Relaxed structures from a DFT study of these cases:
- solid C10H36N10Si2 (SMILES CN(C)N[SiH](NN(C)C)N(N(C)C)[SiH](NN(C)C)NN(C)C); molecular crystal, 4 formula units per primitive cell
- gaseous C10H36N10Si2 (SMILES CN(C)N[SiH](NN(C)C)N(N(C)C)[SiH](NN(C)C)NN(C)C); 4 formula units per primitive cell

They can include metastable forms, forms that only their symmetry keeps from distorting, and reference structures, such as a clean host or a free molecule. Many lattices were held, and may come from another functional.

The crystal (C10H36N10Si2), relaxed in rev-vdW-DF2 with the lattice free:
{"group": "P-1", "cell": {"a": 11.018, "b": 11.651, "c": 16.397, "alpha": 80.21, "beta": 87.91, "gamma": 84.63}, "sites": [["C", "2i", 0.0625, 0.0035, 0.6375], ["C", "2i", 0.0666, 0.2095, 0.6423], ["C", "2i", 0.0676, 0.5552, 0.5863], ["C", "2i", 0.0905, 0.9682, 0.0983], ["C", "2i", 0.097, 0.6421, 0.1881], ["C", "2i", 0.1345, 0.6846, 0.6722], ["C", "2i", 0.1352, 0.4384, 0.1732], ["C", "2i", 0.143, 0.7498, 0.8963], ["C", "2i", 0.1674, 0.1094, 0.1696], ["C", "2i", 0.2121, 0.2027, 0.3788], ["C", "2i", 0.2384, 0.1448, 0.9179], ["C", "2i", 0.2981, 0.5831, 0.4249], ["C", "2i", 0.3049, 0.6711, 0.9903], ["C", "2i", 0.3537, 0.1109, 0.4837], ["C", "2i", 0.4022, 0.0086, 0.7193], ["C", "2i", 0.4113, 0.2485, 0.9435], ["C", "2i", 0.4569, 0.6528, 0.677], ["C", "2i", 0.4613, 0.4493, 0.1938], ["C", "2i", 0.4827, 0.6775, 0.4333], ["C", "2i", 0.4934, 0.0883, 0.1578], ["H", "2i", 0.0004, 0.9352, 0.6365], ["H", "2i", 0.0023, 0.9678, 0.1343], ["H", "2i", 0.0085, 0.2907, 0.6451], ["H", "2i", 0.0243, 0.7137, 0.1869], ["H", "2i", 0.0248, 0.4493, 0.3836], ["H", "2i", 0.0393, 0.8614, 0.4871], ["H", "2i", 0.044, 0.692, 0.7045], ["H", "2i", 0.048, 0.592, 0.0406], ["H", "2i", 0.0631, 0.6283, 0.5338], ["H", "2i", 0.064, 0.7269, 0.8655], ["H", "2i", 0.079, 0.0351, 0.0424], ["H", "2i", 0.0811, 0.1177, 0.2068], ["H", "2i", 0.0823, 0.4794, 0.7493], ["H", "2i", 0.0907, 0.3633, 0.1598], ["H", "2i", 0.0924, 0.4728, 0.563], ["H", "2i", 0.1109, 0.8817, 0.0801], ["H", "2i", 0.1125, 0.8164, 0.9348], ["H", "2i", 0.1173, 0.9809, 0.694], ["H", "2i", 0.122, 0.188, 0.6984], ["H", "2i", 0.125, 0.0073, 0.5824], ["H", "2i", 0.1296, 0.2242, 0.5876], ["H", "2i", 0.1298, 0.9041, 0.2592], ["H", "2i", 0.1341, 0.1887, 0.343], ["H", "2i", 0.1353, 0.6214, 0.2507], ["H", "2i", 0.1363, 0.7558, 0.6186], ["H", "2i", 0.1605, 0.1763, 0.1133], ["H", "2i", 0.171, 0.6717, 0.144], ["H", "2i", 0.1715, 0.4175, 0.2363], ["H", "2i", 0.1784, 0.1707, 0.9687], ["H", "2i", 0.1804, 0.1296, 0.8681], ["H", "2i", 0.1815, 0.3647, 0.0062], ["H", "2i", 0.1844, 0.2715, 0.416], ["H", "2i", 0.205, 0.6941, 0.7157], ["H", "2i", 0.2082, 0.7882, 0.8479], ["H", "2i", 0.2125, 0.4538, 0.1284], ["H", "2i", 0.2192, 0.5819, 0.3858], ["H", "2i", 0.243, 0.1251, 0.207], ["H", "2i", 0.2651, 0.6027, 0.4862], ["H", "2i", 0.2792, 0.8201, 0.5092], ["H", "2i", 0.2792, 0.7405, 0.0274], ["H", "2i", 0.2858, 0.2339, 0.3343], ["H", "2i", 0.2928, 0.0627, 0.9425], ["H", "2i", 0.2941, 0.5769, 0.8529], ["H", "2i", 0.3145, 0.2811, 0.7087], ["H", "2i", 0.3206, 0.0376, 0.7552], ["H", "2i", 0.3252, 0.1789, 0.5214], ["H", "2i", 0.3412, 0.5917, 0.0314], ["H", "2i", 0.3482, 0.4955, 0.4346], ["H", "2i", 0.3529, 0.021, 0.3416], ["H", "2i", 0.3605, 0.7124, 0.2094], ["H", "2i", 0.3716, 0.2758, 0.0011], ["H", "2i", 0.3762, 0.4849, 0.2226], ["H", "2i", 0.3781, 0.7007, 0.9452], ["H", "2i", 0.3803, 0.0284, 0.525], ["H", "2i", 0.3809, 0.6574, 0.6346], ["H", "2i", 0.3878, 0.9233, 0.7023], ["H", "2i", 0.4109, 0.073, 0.6625], ["H", "2i", 0.4109, 0.0893, 0.1219], ["H", "2i", 0.4254, 0.9323, 0.8815], ["H", "2i", 0.4349, 0.138, 0.4451], ["H", "2i", 0.4455, 0.3641, 0.1772], ["H", "2i", 0.4547, 0.7055, 0.493], ["H", "2i", 0.4563, 0.3695, 0.3562], ["H", "2i", 0.4586, 0.2595, 0.6019], ["H", "2i", 0.459, 0.1514, 0.8121], ["H", "2i", 0.4619, 0.7387, 0.6958], ["H", "2i", 0.464, 0.4083, 0.5541], ["H", "2i", 0.4671, 0.1646, 0.96], ["H", "2i", 0.4711, 0.3142, 0.9131], ["H", "2i", 0.4825, 0.5097, 0.137], ["H", "2i", 0.4984, 0.4168, 0.7001], ["H", "2i", 0.4999, 0.8245, 0.8259], ["N", "2i", 0.0101, 0.885, 0.3617], ["N", "2i", 0.0107, 0.4345, 0.9105], ["N", "2i", 0.0455, 0.5395, 0.1681], ["N", "2i", 0.0858, 0.8562, 0.432], ["N", "2i", 0.1597, 0.5722, 0.6441], ["N", "2i", 0.1622, 0.48, 0.7133], ["N", "2i", 0.1903, 0.9934, 0.1467], ["N", "2i", 0.1982, 0.6451, 0.9485], ["N", "2i", 0.2048, 0.9072, 0.2188], ["N", "2i", 0.2328, 0.5553, 0.9011], ["N", "2i", 0.2504, 0.3432, 0.851], ["N", "2i", 0.2521, 0.0944, 0.4333], ["N", "2i", 0.2851, 0.004, 0.3862], ["N", "2i", 0.3137, 0.7804, 0.3529], ["N", "2i", 0.3199, 0.2337, 0.8844], ["N", "2i", 0.3794, 0.6673, 0.3823], ["N", "2i", 0.4207, 0.456, 0.7251], ["N", "2i", 0.4364, 0.5649, 0.75], ["N", "2i", 0.4655, 0.8912, 0.2128], ["N", "2i", 0.4863, 0.0018, 0.2333], ["Si", "2i", 0.167, 0.4246, 0.9187], ["Si", "2i", 0.2418, 0.8657, 0.4219], ["Si", "2i", 0.2884, 0.3888, 0.7467], ["Si", "2i", 0.3373, 0.8216, 0.2459]]}

A free molecule (10 C, 36 H, 10 N and 2 Si atoms), relaxed in rev-vdW-DF2:
58
pbc="F F F"
H -1.703 -0.113 -0.551
H 1.929 -2.283 -2.322
H 1.161 -0.471 1.055
H -1.257 3.417 0.816
H -3.257 -3.296 -1.74
H -2.562 -2.042 -2.813
H -3.673 -1.564 -1.485
H -1.142 -2.39 1.1
H -2.447 -3.487 0.54
H -2.808 -1.76 0.879
H 0.377 -3.587 -0.279
H 1.611 -3.784 1.019
H 2.009 -4.223 -0.677
H 3.919 -2.578 -0.712
H 3.537 -2.278 1.018
H 3.576 -0.91 -0.135
H -1.184 -0.324 2.793
H -0.371 -0.279 4.391
H 0.157 -1.462 3.145
H 2.492 -0.495 3.298
H 1.875 0.642 4.547
H 2.661 1.279 3.069
H -2.718 1.237 2.272
H -4.11 1.078 1.151
H -3.574 2.704 1.698
H -3.232 3.366 -0.74
H -3.835 1.728 -1.173
H -2.224 2.266 -1.745
H -0.078 2.79 -3.062
H 1.534 3.428 -3.496
H 0.845 3.776 -1.878
H 3.047 2.622 -0.934
H 3.51 2.332 -2.641
H 3.332 0.949 -1.526
H 0.241 -0.475 -3.323
H 1.286 2.977 0.567
N -1.696 -2.16 -0.907
N 1.875 -2.131 -0.259
N 0.705 0.58 2.803
N -2.31 1.725 0.277
N 1.545 1.768 -2.23
N -1.132 -0.86 -0.983
N 1.538 -1.705 -1.568
N 0.857 0.456 1.399
N -1.123 2.417 0.615
N 0.725 1.083 -1.244
C -2.861 -2.269 -1.781
C -2.042 -2.465 0.476
C 1.443 -3.51 -0.034
C 3.305 -1.967 -0.013
C -0.22 -0.424 3.31
C 2.002 0.494 3.464
C -3.229 1.685 1.411
C -2.936 2.307 -0.909
C 0.929 3.008 -2.678
C 2.926 1.933 -1.797
Si 0.322 -0.507 -1.832
Si 0.454 1.754 0.354

A free molecule (10 C, 36 H, 10 N and 2 Si atoms), relaxed in rev-vdW-DF2:
58
pbc="F F F"
H 0.456 -0.241 1.58
H -3.255 -1.866 -0.478
H 0.169 -0.385 -1.706
H 1.883 3.204 0.565
H -0.77 -2.7 4.076
H -1.592 -1.18 3.612
H 0.17 -1.171 3.964
H 0.713 -3.777 2.494
H 1.694 -2.283 2.315
H 0.955 -3.05 0.873
H -0.469 -3.489 -2.208
H -2.082 -3.843 -1.499
H -0.75 -3.262 -0.448
H -1.508 -1.924 -3.763
H -2.418 -0.522 -3.118
H -3.146 -2.164 -3.062
H 2.389 -1.175 -0.151
H 3.634 -1.385 -1.428
H 1.974 -2.03 -1.671
H 1.804 -0.649 -3.776
H 3.473 -0.055 -3.461
H 2.126 1.112 -3.635
H 3.529 0.786 0.558
H 3.564 0.426 2.322
H 3.875 2.096 1.736
H 1.938 2.969 3.104
H 1.742 1.292 3.719
H 0.362 2.119 2.929
H -2.09 3.037 1.666
H -3.254 3.891 0.61
H -1.494 4.028 0.294
H -3.75 2.979 -1.582
H -2.92 1.491 -2.116
H -2.04 3.058 -2.115
H -2.927 -0.062 1.492
H 0.212 3.041 -1.437
N -0.423 -2.054 2.103
N -1.568 -1.776 -1.669
N 2.191 0.096 -1.803
N 1.848 1.427 1.623
N -2.43 2.149 -0.196
N -0.341 -0.857 1.337
N -2.411 -1.3 -0.632
N 0.835 0.38 -1.499
N 1.441 2.276 0.567
N -1.262 1.29 -0.092
C -0.664 -1.759 3.515
C 0.798 -2.831 1.937
C -1.196 -3.17 -1.445
C -2.198 -1.588 -2.972
C 2.568 -1.192 -1.234
C 2.408 0.125 -3.246
C 3.285 1.169 1.557
C 1.453 1.985 2.914
C -2.301 3.34 0.63
C -2.79 2.439 -1.578
Si -1.764 -0.241 0.574
Si 0.323 1.777 -0.647
